Relaxed structures: Fm-3m CaF2(111) on Pnma BaCO3(100)

7 cells of CaF2(111) on 2 of BaCO3(100), with [12-3] along [011]; the film is strained by +4.9% and +1.4% in the plane and −2.9% along its normal. The learned potential PET-MAD placed the film on the substrate, for up to three pairs of terminations. DFT then relaxed up to 6 Å on each side of the interface, with the rest of the substrate held and the rest of the film rigid, and the same atoms of each slab alone.

The interface (24 Ba, 24 C, 42 Ca, 84 F and 72 O atoms), relaxed in r2SCAN+rVV10:
246
Lattice="5.3228 8.9186 0 -5.3228 8.9186 0 0 0 50.4" pbc="T T F"
O 0.221 1.583 7.198
C 1.335 2.238 7.18
O 1.337 3.523 7.194
O -2.877 10.498 7.223
O 0.221 10.501 7.198
O 2.446 10.498 7.223
C 1.334 11.156 7.18
O 1.337 12.441 7.194
Ba -1.329 3.58 8.046
Ba -1.329 12.498 8.046
Ba -3.996 8.274 8.146
Ba 1.326 8.274 8.146
O -2.451 6.088 9.014
O -0.217 6.087 9.025
O 2.872 6.088 9.014
C -1.334 6.724 9.043
C 3.989 6.724 9.043
O -1.333 8.019 9.033
O 3.99 8.019 9.033
O -0.217 15.006 9.025
O 0.215 2.82 10.235
C -3.991 11.1 10.232
C 1.332 11.1 10.232
O -2.874 11.738 10.239
O 0.215 11.739 10.235
O 2.448 11.738 10.239
O -3.991 9.806 10.277
O 1.331 9.806 10.277
Ba 1.333 5.201 11.157
Ba 1.332 14.119 11.157
Ba -1.332 9.661 11.259
Ba 3.991 9.661 11.259
O -1.331 5.343 12.21
O -1.331 14.261 12.21
C -1.331 6.636 12.259
O -2.452 7.284 12.26
O -0.21 7.284 12.26
O 2.871 7.284 12.26
C -1.331 15.555 12.259
O -0.21 16.203 12.26
O 0.21 1.635 13.316
C 1.331 2.283 13.317
O -2.871 10.553 13.316
O 0.21 10.553 13.316
O 2.452 10.553 13.316
C 1.331 11.201 13.317
O 1.331 3.576 13.366
O 1.331 12.495 13.366
Ba -3.992 8.171 14.33
Ba 1.331 8.171 14.33
Ba -1.331 3.711 14.382
Ba -1.331 12.63 14.382
O -1.331 8.036 15.346
O 3.992 8.036 15.346
O -2.452 6.094 15.396
O -0.21 6.094 15.396
O 2.871 6.094 15.396
C -1.331 6.742 15.395
C 3.992 6.742 15.395
O -0.21 15.012 15.396
O 0.21 2.825 16.452
O -3.992 9.802 16.502
O 1.331 9.802 16.502
C -3.992 11.095 16.453
C 1.331 11.095 16.453
O -2.871 11.743 16.452
O 0.21 11.743 16.452
O 2.452 11.743 16.452
Ba 1.331 5.207 17.466
Ba -1.331 9.667 17.517
Ba 3.992 9.667 17.517
Ba 1.331 14.126 17.466
O -1.331 5.343 18.482
C -1.331 6.636 18.531
O -2.452 7.284 18.531
O -0.21 7.284 18.531
O 2.871 7.284 18.531
O -1.331 14.261 18.482
C -1.331 15.555 18.531
O -0.21 16.203 18.531
O 0.21 1.635 19.588
C 1.331 2.283 19.589
O 1.329 3.57 19.644
O -2.871 10.553 19.588
O 0.21 10.553 19.588
O 2.452 10.553 19.588
C 1.331 11.201 19.589
O 1.333 12.487 19.643
Ba -3.987 8.168 20.612
Ba 1.325 8.166 20.608
Ba -1.324 3.711 20.672
Ba -1.334 12.65 20.655
O -1.331 8.025 21.448
O -2.445 6.079 21.499
C -1.344 6.744 21.581
O -0.228 6.106 21.742
O 2.862 6.104 21.739
C 3.981 6.741 21.727
O 3.988 8.032 21.671
O -0.227 15.015 21.727
O -2.932 11.83 22.712
O 0.284 11.767 22.686
C 1.291 2.248 22.774
O 1.371 9.818 22.808
O -4.015 9.876 22.768
C 1.389 11.106 22.764
O 2.513 11.735 22.848
O 0.164 2.869 22.89
Ba -1.335 9.748 23.678
Ba 4.036 9.601 23.811
Ba 1.358 14.141 23.781
Ba 1.261 5.277 23.853
O -2.42 7.381 24.047
C -1.412 6.807 24.579
O -0.296 7.427 24.741
O 2.904 7.211 24.942
O -1.511 5.558 24.952
O -1.24 14.219 24.984
C -1.287 15.502 25.008
O -0.192 16.193 25.056
F -2.121 10.943 25.886
F -0.474 1.417 26.201
F 1.602 12.852 26.237
F 0.933 9.34 26.445
F 0.976 5.099 26.466
F -2.816 7.81 26.755
Ca 1.724 7.228 27.075
Ca -2.073 5.703 27.239
Ca 0.964 2.98 27.274
Ca -1.329 9.438 27.341
Ca 2.339 10.916 27.304
Ca -0.554 13.367 27.259
Ca 0.239 17.062 27.261
F 3.86 6.481 27.528
F -1.318 3.57 27.85
F -0.464 7.319 27.923
F 3.246 8.929 27.907
F -3.632 9.909 28.035
F 0.122 11.269 28.002
F 1.082 14.888 27.956
F -2.521 12.813 28.108
F 1.745 6.919 29.406
F -2.031 5.677 29.535
F 2.422 10.865 29.544
F 0.194 17.121 29.537
F 0.818 3.106 29.566
F -1.305 9.472 29.579
F -0.475 13.362 29.636
Ca 2.526 4.81 30.207
Ca 3.239 8.626 30.231
Ca -1.33 3.567 30.287
Ca -0.518 7.348 30.269
Ca -3.632 9.926 30.302
Ca 0.17 11.232 30.302
Ca 0.967 15.027 30.28
F -0.603 1.399 31
F 0.231 5.266 31.001
F -2.84 7.797 31
F 0.986 9.052 30.977
F -2.104 11.614 30.999
F 1.752 12.92 31.03
F -1.349 15.462 31.008
F -1.344 3.569 32.577
F 2.458 4.843 32.577
F -0.583 7.391 32.577
F 3.218 8.665 32.577
F -3.625 9.939 32.577
F 0.177 11.213 32.577
F 0.937 15.035 32.577
Ca -0.582 1.444 33.307
Ca 0.179 5.266 33.307
Ca -2.863 7.814 33.307
Ca 0.939 9.088 33.307
Ca -2.103 11.636 33.307
Ca 1.7 12.91 33.307
Ca -1.342 15.459 33.307
F 0.942 3.14 34.037
F -2.1 5.688 34.037
F 1.702 6.962 34.037
F -1.34 9.51 34.037
F 2.462 10.784 34.037
F -0.579 13.332 34.037
F 0.181 17.155 34.037
F -0.583 1.445 35.619
F 0.177 5.267 35.619
F -2.865 7.816 35.619
F 0.937 9.09 35.619
F -2.104 11.638 35.619
F 1.698 12.912 35.619
F -1.344 15.46 35.619
Ca 0.939 3.142 36.35
Ca -2.102 5.69 36.35
Ca 1.7 6.965 36.35
Ca -1.342 9.513 36.35
Ca 2.46 10.787 36.35
Ca -0.582 13.335 36.35
Ca 0.179 17.157 36.35
F -1.34 3.564 37.08
F 2.462 4.838 37.08
F -0.579 7.386 37.08
F 3.223 8.661 37.08
F -3.621 9.935 37.08
F 0.181 11.209 37.08
F 0.942 15.031 37.08
F 0.92 3.155 38.662
F -2.121 5.704 38.662
F 1.681 6.978 38.662
F -1.361 9.526 38.662
F 2.441 10.8 38.662
F -0.6 13.348 38.662
F 0.16 17.17 38.662
Ca -1.366 3.58 39.395
Ca 2.436 4.855 39.395
Ca -0.606 7.403 39.395
Ca 3.196 8.677 39.395
Ca -3.647 9.951 39.395
Ca 0.155 11.225 39.395
Ca 0.915 15.047 39.395
F -0.603 1.457 40.133
F 0.158 5.279 40.133
F -2.884 7.827 40.133
F 0.918 9.101 40.133
F -2.123 11.649 40.133
F 1.678 12.924 40.133
F -1.363 15.472 40.133
F -1.392 3.601 41.682
F 2.41 4.875 41.682
F -0.631 7.424 41.682
F 3.171 8.698 41.682
F -3.673 9.972 41.682
F 0.129 11.246 41.682
F 0.889 15.068 41.682
Ca -0.628 1.474 42.428
Ca 0.133 5.296 42.428
Ca -2.909 7.845 42.428
Ca 0.893 9.119 42.428
Ca -2.148 11.667 42.428
Ca 1.654 12.941 42.428
Ca -1.388 15.489 42.428
F 0.878 3.181 43.182
F -2.163 5.729 43.182
F 1.639 7.004 43.182
F -1.403 9.552 43.182
F 2.399 10.826 43.182
F -0.642 13.374 43.182
F 0.118 17.196 43.182

The strained slab of Fm-3m CaF2(111) alone (42 Ca and 84 F atoms), relaxed in r2SCAN+rVV10:
126
Lattice="5.3228 8.9186 0 -5.3228 8.9186 0 0 0 30.24" pbc="T T F"
F -0.507 1.413 6.792
F 0.253 5.235 6.792
F -2.788 7.783 6.792
F 1.014 9.057 6.792
F -2.028 11.605 6.792
F 1.774 12.879 6.792
F -1.267 15.428 6.792
Ca 0.994 3.119 7.528
Ca -2.048 5.667 7.528
Ca 1.754 6.941 7.528
Ca -1.288 9.489 7.528
Ca 2.514 10.764 7.528
Ca -0.527 13.312 7.528
Ca 0.233 17.134 7.528
F -1.282 3.541 8.266
F 2.52 4.815 8.266
F -0.521 7.364 8.266
F 3.281 8.637 8.266
F -3.563 9.912 8.266
F 0.239 11.186 8.266
F 1 15.008 8.266
F 0.975 3.133 9.815
F -2.066 5.681 9.815
F 1.736 6.956 9.815
F -1.306 9.504 9.815
F 2.496 10.778 9.815
F -0.545 13.326 9.815
F 0.215 17.148 9.815
Ca -1.309 3.558 10.559
Ca 2.493 4.832 10.559
Ca -0.548 7.381 10.559
Ca 3.254 8.655 10.559
Ca -3.59 9.929 10.559
Ca 0.212 11.203 10.559
Ca 0.972 15.025 10.559
F -0.548 1.434 11.29
F 0.213 5.256 11.29
F -2.829 7.804 11.29
F 0.973 9.078 11.29
F -2.068 11.627 11.29
F 1.733 12.901 11.29
F -1.308 15.449 11.29
F -1.335 3.576 12.869
F 2.467 4.85 12.869
F -0.574 7.399 12.869
F 3.228 8.673 12.869
F -3.616 9.947 12.869
F 0.186 11.221 12.869
F 0.947 15.043 12.869
Ca -0.573 1.451 13.6
Ca 0.188 5.273 13.6
Ca -2.854 7.822 13.6
Ca 0.948 9.096 13.6
Ca -2.093 11.644 13.6
Ca 1.709 12.918 13.6
Ca -1.333 15.466 13.6
F 0.951 3.147 14.33
F -2.091 5.695 14.33
F 1.711 6.969 14.33
F -1.331 9.518 14.33
F 2.471 10.792 14.33
F -0.57 13.34 14.33
F 0.19 17.162 14.33
F -0.574 1.453 15.912
F 0.186 5.275 15.912
F -2.855 7.823 15.912
F 0.947 9.097 15.912
F -2.095 11.646 15.912
F 1.707 12.919 15.912
F -1.335 15.468 15.912
Ca 0.948 3.15 16.642
Ca -2.093 5.698 16.642
Ca 1.709 6.972 16.642
Ca -1.333 9.52 16.642
Ca 2.469 10.794 16.642
Ca -0.573 13.343 16.642
Ca 0.188 17.165 16.642
F -1.33 3.572 17.373
F 2.471 4.846 17.373
F -0.57 7.394 17.373
F 3.232 8.668 17.373
F -3.612 9.942 17.373
F 0.19 11.216 17.373
F 0.951 15.039 17.373
F 0.93 3.163 18.955
F -2.112 5.711 18.955
F 1.69 6.985 18.955
F -1.352 9.533 18.955
F 2.45 10.807 18.955
F -0.591 13.356 18.955
F 0.169 17.178 18.955
Ca -1.357 3.588 19.688
Ca 2.445 4.862 19.688
Ca -0.597 7.41 19.688
Ca 3.205 8.684 19.688
Ca -3.638 9.959 19.688
Ca 0.164 11.233 19.688
Ca 0.924 15.055 19.688
F -0.594 1.464 20.425
F 0.167 5.287 20.425
F -2.875 7.835 20.425
F 0.927 9.109 20.425
F -2.114 11.657 20.425
F 1.687 12.931 20.425
F -1.354 15.479 20.425
F -1.383 3.609 21.975
F 2.419 4.883 21.975
F -0.622 7.431 21.975
F 3.18 8.705 21.975
F -3.664 9.979 21.975
F 0.138 11.253 21.975
F 0.899 15.076 21.975
Ca -0.619 1.482 22.721
Ca 0.142 5.304 22.721
Ca -2.9 7.852 22.721
Ca 0.902 9.126 22.721
Ca -2.139 11.674 22.721
Ca 1.663 12.948 22.721
Ca -1.379 15.497 22.721
F 0.887 3.189 23.475
F -2.154 5.737 23.475
F 1.648 7.011 23.475
F -1.394 9.559 23.475
F 2.408 10.833 23.475
F -0.633 13.382 23.475
F 0.127 17.204 23.475
